Relaxed structures from a DFT study of C on Si's site next to N on O's site in SiO2 (P3221)

They can include metastable forms, forms that only their symmetry keeps from distorting, and reference structures, such as a clean host or a free molecule. Many lattices were held, and may come from another functional. Learned potentials proposed many of the starting structures, and made any amorphous part.

A supercell with the defect (1 C, 1 N, 95 O and 47 Si atoms, charge -1), relaxed in r2SCAN:
144
Lattice="-12.2981 4.2602 0 -2.4596 -12.7805 0 7.3788 4.2602 10.8321" pbc="T T T"
O -12.235 -5.991 0.542
O -4.575 -10.301 0.593
O -9.516 -1.744 0.624
O -4.618 -1.722 0.631
O -7.072 2.548 0.634
O -7.2 -6.067 0.711
O -2.189 -6.003 0.699
O -11.987 2.471 0.659
O -2.023 -11.052 1.094
O -4.682 -6.773 1.107
O -9.744 -6.712 1.072
O -2.154 -2.513 1.15
O -7.069 -2.516 1.165
O -11.991 -2.421 1.164
O -9.509 1.784 1.185
O -4.607 1.786 1.166
Si -3.486 -10.777 1.702
Si -11.226 -6.469 1.697
Si -6.115 -6.543 1.804
Si -1.148 -6.485 1.834
Si -8.536 -2.275 1.795
Si -3.605 -2.232 1.786
Si -10.973 1.997 1.824
Si -6.078 2.017 1.792
O -11.614 -7.849 2.447
O -9.09 -3.654 2.418
O -4.149 -3.611 2.418
O -6.613 0.625 2.417
O -1.582 0.64 2.41
O -6.581 -7.93 2.485
O -1.628 -7.853 2.517
O -11.477 0.603 2.465
O -3.489 -9.65 2.88
O -6.002 -5.407 2.948
O -11.069 -5.328 2.861
O -3.503 -1.095 2.927
O -1.09 -5.359 2.992
O -8.461 -1.164 2.966
O 1.375 -1.175 3.02
O -6.014 3.108 2.988
Si -7.538 -8.531 3.64
Si -2.603 -8.524 3.608
Si -10.079 -4.261 3.551
Si -5.067 -4.255 3.58
Si -0.14 -4.231 3.633
Si -7.53 -0.005 3.592
Si -2.553 0.051 3.558
Si -9.992 4.25 3.639
O -10.942 -3.071 4.225
O -6.01 -3.119 4.223
O -1.074 -3.067 4.243
O -8.474 1.124 4.248
O -3.502 1.197 4.19
O -8.46 -7.37 4.266
O -3.572 -7.415 4.284
O 1.356 1.079 4.357
O -9.169 -4.912 4.722
O -4.105 -4.874 4.719
O -1.688 -9.164 4.778
O 0.768 -4.85 4.821
O -6.583 -0.617 4.751
O -1.68 -0.576 4.768
O -8.979 3.631 4.754
O -4.178 3.635 4.83
Si -3.63 -6.251 5.413
Si -8.556 -6.234 5.411
Si 1.3 -6.25 5.428
Si -6.081 -2.009 5.398
Si -1.184 -1.964 5.421
Si -8.527 2.229 5.428
Si -3.61 2.245 5.415
Si 1.304 2.259 5.455
O -4.631 -1.769 6.046
O -2.164 -6.029 6.052
O -7.112 -5.921 6.058
O -9.549 -1.757 6.091
O 0.265 -1.72 6.084
O -7.086 2.347 6.143
O -2.15 2.513 6.051
O 2.774 2.522 6.067
O -7.102 -2.533 6.527
O 0.291 -6.781 6.577
O -4.655 -6.664 6.586
O -2.19 -2.492 6.567
O 2.714 -2.496 6.556
O -4.593 1.674 6.567
O -7.072 6.02 6.591
O 0.317 1.816 6.656
Si -1.168 -6.533 7.221
Si -8.522 -2.277 7.239
Si -3.651 -2.268 7.239
Si 1.27 -2.259 7.224
Si -1.168 2.035 7.243
Si 3.766 1.997 7.231
Si -6.105 -6.389 7.251
Si -6.027 1.894 7.288
O 3.218 -7.924 7.849
O 3.226 0.603 7.839
O -4.154 4.971 7.846
O -1.701 -7.915 7.861
O -4.17 -3.627 7.906
O 0.744 -3.643 7.859
O -1.684 0.646 7.864
O -6.444 0.527 8.04
O -1.092 -5.425 8.395
O 3.878 -5.42 8.392
O -6.062 -5.292 8.423
O 1.358 -1.155 8.403
O -3.557 -1.104 8.355
O -5.935 3.099 8.367
O 3.83 3.092 8.416
O -1.152 3.16 8.406
Si 2.307 -8.526 9.038
Si -0.175 -4.265 9.037
Si -2.633 0.023 9.016
Si 2.313 -0.015 9.022
Si -5.05 4.29 9
Si -0.189 4.29 9.041
Si -5.191 -4.079 9.133
Si -7.437 -0.133 9.162
O 1.357 -7.381 9.665
O 3.923 -3.177 9.702
O -1.123 -3.13 9.674
N -6.123 -2.876 9.722
O 1.396 1.137 9.68
O -3.557 1.177 9.666
O -6.019 5.4 9.661
O -1.087 5.463 9.674
O 0.785 -4.87 10.19
O -4.194 -4.815 10.224
O 3.267 -0.656 10.153
O -1.676 -0.596 10.161
O 0.745 3.638 10.191
O 5.697 3.643 10.206
O -4.094 3.694 10.164
O -6.693 -0.74 10.469
Si 1.327 -6.254 10.829
C -6.143 -2.054 10.759
Si -1.257 -2.003 10.83
Si 3.77 -2.037 10.827
Si -3.606 2.305 10.821
Si 1.302 2.267 10.83
Si 6.238 2.259 10.83
Si -1.172 6.599 10.829
